Relaxed point defects in Sc2Nb3Si4 (Cmcm)

Each is one defect in a periodic cell, named by the atoms that it adds and removes. Nearby atoms may have rearranged, and its site needn't be the most stable one. Unless it was free, the lattice is the bulk crystal's, which may come from another functional.

One Sc vacancy (Nb18Sc11Si24), relaxed in r2SCAN:
53
Lattice="0 -7.9302 5.4155 -6.9112 -11.8953 0 6.9112 -11.8953 0" pbc="T T T"
Nb 2.265 -19.843 0
Nb -4.604 -15.85 0.006
Nb -2.308 -11.889 0.002
Si 6.876 -11.89 0.03
Nb 4.596 -7.919 0
Si -0.018 -7.93 0.089
Si 0.378 -16.069 0.195
Nb -0.041 -21.644 1.335
Si 0.032 -18.964 1.345
Si 3.997 -18.134 1.309
Si 2.595 -14.403 1.341
Sc -4.966 -13.035 1.325
Sc 4.924 -13.024 1.339
Si -4.271 -10.344 1.329
Si -0.006 -3.154 1.336
Si -4.214 -18.244 1.386
Sc -1.851 -16.939 1.357
Si -2.643 -14.315 1.37
Nb -0.005 -13.813 1.365
Si -0.017 -11.131 1.379
Si 4.227 -10.337 1.392
Sc -1.966 -9.033 1.354
Sc 1.914 -9.046 1.36
Nb -0.009 -5.785 1.357
Si 0.002 -23.81 2.584
Si 0.331 -16.048 2.578
Nb -2.289 -19.817 2.703
Nb 2.258 -19.833 2.697
Nb -4.624 -15.834 2.71
Nb 4.612 -15.823 2.701
Nb -2.322 -11.885 2.712
Nb 2.29 -11.907 2.699
Si -0.043 -7.918 2.66
Si -0.026 -28.535 4.036
Nb -0.021 -25.875 4.007
Sc 1.867 -22.654 3.988
Si -4.173 -21.414 4.028
Si 4.203 -21.353 4.047
Sc 4.957 -18.673 4.035
Si 2.602 -17.371 3.983
Sc -1.837 -14.768 4.024
Sc -1.777 -22.736 4.14
Si -0.016 -20.618 4.083
Sc -5.03 -18.735 4.051
Nb -0.045 -17.97 4.126
Si -2.7 -17.405 4.051
Sc 1.887 -14.689 4.144
Si 4.243 -13.432 4.08
Si -0.016 -12.662 4.066
Nb 0.008 -10.011 4.055
Si -4.254 -13.437 4.165
Nb 4.621 -23.755 5.412
Nb 2.268 -19.806 5.414

One Nb vacancy (Nb17Sc12Si24), relaxed in r2SCAN:
53
Lattice="0 -7.9302 5.4155 -6.9112 -11.8953 0 6.9112 -11.8953 0" pbc="T T T"
Nb -2.299 -19.821 0.046
Si 0.005 -15.872 0.001
Nb -4.597 -15.841 0
Si -6.908 -11.895 0
Nb 2.276 -11.895 0
Nb -4.597 -7.95 0
Sc -1.907 -16.984 1.343
Si 2.68 -14.318 1.337
Sc -4.978 -13.004 1.323
Sc 5.002 -13.02 1.343
Sc -1.908 -9.112 1.293
Sc 1.884 -9.063 1.341
Si -0.006 -3.181 1.326
Nb 0.003 -21.684 1.366
Si 0.004 -19.043 1.365
Si -4.243 -18.273 1.378
Si 4.247 -18.282 1.351
Sc 1.917 -16.985 1.358
Si -2.698 -14.356 1.431
Nb 0.012 -13.783 1.383
Si 0.014 -11.159 1.385
Si 4.232 -10.332 1.397
Nb -0.004 -5.821 1.352
Si -4.275 -10.279 1.454
Nb -2.29 -11.921 2.6
Si -0.009 -23.792 2.712
Nb 2.311 -19.802 2.713
Nb -4.639 -15.86 2.708
Si -0.004 -15.86 2.708
Nb 4.615 -15.86 2.708
Nb 2.311 -11.919 2.702
Si -0.009 -7.929 2.703
Nb -2.29 -19.8 2.816
Si -4.275 -21.442 3.962
Si 4.232 -21.389 4.018
Si 0.014 -20.561 4.03
Nb 0.012 -17.938 4.033
Si -2.698 -17.365 3.984
Si -4.243 -13.448 4.037
Nb 0.003 -10.037 4.05
Si -0.006 -28.54 4.09
Nb -0.004 -25.899 4.064
Sc 1.884 -22.657 4.075
Sc -1.908 -22.609 4.123
Sc -4.978 -18.717 4.092
Sc 5.002 -18.701 4.072
Si 2.68 -17.403 4.078
Sc -1.907 -14.737 4.073
Sc 1.917 -14.736 4.057
Si 4.247 -13.439 4.065
Si 0.004 -12.678 4.051
Si 0.005 -15.849 5.414
Nb -2.299 -11.9 5.369

One Si vacancy (Nb18Sc12Si23), relaxed in r2SCAN:
53
Lattice="0 -7.9302 5.4155 -6.9112 -11.8953 0 6.9112 -11.8953 0" pbc="T T T"
Nb -2.299 -19.808 0.003
Nb 2.299 -19.808 0.003
Nb -2.317 -11.895 0
Nb 2.317 -11.895 0
Si 0 -7.939 0.021
Sc -1.916 -16.968 1.34
Sc 1.916 -16.968 1.34
Nb 0 -13.762 1.349
Sc -5.12 -12.956 1.278
Sc 5.12 -12.956 1.278
Sc -1.946 -9.076 1.319
Sc 1.946 -9.076 1.319
Nb 0 -5.8 1.336
Si 0 -3.15 1.306
Nb 0 -21.69 1.424
Si 0 -19.049 1.37
Si -4.243 -18.278 1.401
Si 4.243 -18.278 1.401
Si -2.739 -14.283 1.382
Si 2.739 -14.283 1.382
Si 0 -11.116 1.355
Si -4.287 -10.354 1.352
Si 4.287 -10.354 1.352
Si 0 -7.96 2.63
Nb -2.301 -19.832 2.708
Nb 2.301 -19.832 2.708
Nb -4.642 -15.86 2.708
Si 0 -15.86 2.708
Nb 4.642 -15.86 2.708
Nb -2.301 -11.889 2.707
Nb 2.301 -11.889 2.707
Si 0 -23.76 2.785
Si -2.739 -17.438 4.033
Si 2.739 -17.438 4.033
Si -4.243 -13.443 4.015
Si 4.243 -13.443 4.015
Si 0 -12.672 4.045
Nb 0 -10.031 3.991
Si 0 -28.571 4.11
Nb 0 -25.92 4.079
Sc -1.946 -22.645 4.097
Sc 1.946 -22.645 4.097
Si -4.287 -21.367 4.063
Si 4.287 -21.367 4.063
Si 0 -20.605 4.06
Sc -5.12 -18.765 4.137
Sc 5.12 -18.765 4.137
Nb 0 -17.959 4.067
Sc -1.916 -14.753 4.076
Sc 1.916 -14.753 4.076
Si 0 -23.782 5.395
Nb -2.299 -11.913 5.413
Nb 2.299 -11.913 5.413
